Relaxed crystal structures

Ca5Y3Mn3Ti5O24 (P1), relaxed in r2SCAN+U:
{"group": "P1", "cell": {"a": 5.338, "b": 5.558, "c": 15.143, "alpha": 90.11, "beta": 90.16, "gamma": 90.49}, "sites": [["Ca", "1a", 0, 0, 0], ["Ca", "1a", -0.008, 0.9932, 0.4957], ["Ca", "1a", 0.472, 0.4981, 0.4964], ["Ca", "1a", 0.4905, 0.3997, 0.7446], ["Ca", "1a", 0.9737, 0.8977, 0.7438], ["Y", "1a", 0.471, 0.5107, 0.0009], ["Y", "1a", 0.5006, 0.3722, 0.2461], ["Y", "1a", 0.9655, 0.8727, 0.2466], ["Mn", "1a", 0.4761, 0.938, 0.372], ["Mn", "1a", 0.4827, 0.9428, 0.1223], ["Mn", "1a", 0.9875, 0.4383, 0.1215], ["Ti", "1a", 0.4898, 0.9593, 0.8725], ["Ti", "1a", 0.4823, 0.9516, 0.6191], ["Ti", "1a", 0.9772, 0.4537, 0.8719], ["Ti", "1a", 0.9912, 0.4386, 0.3724], ["Ti", "1a", 0.9786, 0.4494, 0.6207], ["O", "1a", 0.063, 0.4648, 0.7474], ["O", "1a", 0.0914, 0.473, 0.2461], ["O", "1a", 0.1711, 0.7448, 0.3921], ["O", "1a", 0.1897, 0.7325, 0.601], ["O", "1a", 0.1969, 0.7276, 0.8971], ["O", "1a", 0.1999, 0.7492, 0.0975], ["O", "1a", 0.275, 0.2327, 0.6009], ["O", "1a", 0.2815, 0.2615, 0.3918], ["O", "1a", 0.2855, 0.2596, 0.0987], ["O", "1a", 0.29, 0.2404, 0.8976], ["O", "1a", 0.3787, 0.971, 0.2501], ["O", "1a", 0.4033, 0.9647, 0.7476], ["O", "1a", 0.5626, 0.9176, 0.4958], ["O", "1a", 0.5778, 0.9112, 0.9943], ["O", "1a", 0.6931, 0.6528, 0.6422], ["O", "1a", 0.6917, 0.6459, 0.8513], ["O", "1a", 0.695, 0.6258, 0.1464], ["O", "1a", 0.6966, 0.6308, 0.3395], ["O", "1a", 0.7731, 0.1528, 0.6424], ["O", "1a", 0.7744, 0.1283, 0.1514], ["O", "1a", 0.7834, 0.1473, 0.8491], ["O", "1a", 0.7853, 0.1434, 0.3438], ["O", "1a", 0.8843, 0.4148, 0.9953], ["O", "1a", 0.8982, 0.4177, 0.4968]]}

BaSr7Mn2Ti6O24 (Amm2), relaxed in r2SCAN+U:
{"group": "Amm2", "cell": {"a": 7.797, "b": 11.012, "c": 11.011}, "sites": [["Ba", "2a", 0, 0, 0.0005], ["Sr", "2a", 0, 0, 0.495], ["Sr", "2b", 0.5, 0, 0.0014], ["Sr", "2b", 0.5, 0, 0.4947], ["Sr", "4d", 0, 0.2466, 0.2474], ["Sr", "4e", 0.5, 0.2469, 0.2473], ["Mn", "4c", 0.2516, 0, 0.2486], ["Ti", "4c", 0.2512, 0, 0.7465], ["Ti", "8f", 0.2512, 0.2482, 0.4969], ["O", "2a", 0, 0, 0.2535], ["O", "2a", 0, 0, 0.7459], ["O", "2b", 0.5, 0, 0.2486], ["O", "2b", 0.5, 0, 0.7459], ["O", "4d", 0, 0.2468, 0.4973], ["O", "4e", 0.5, 0.2486, 0.4991], ["O", "8f", 0.252, 0.1222, 0.3715], ["O", "8f", 0.2502, 0.1249, 0.6221], ["O", "8f", 0.2529, 0.1242, 0.1275], ["O", "8f", 0.254, 0.1271, 0.8722]]}
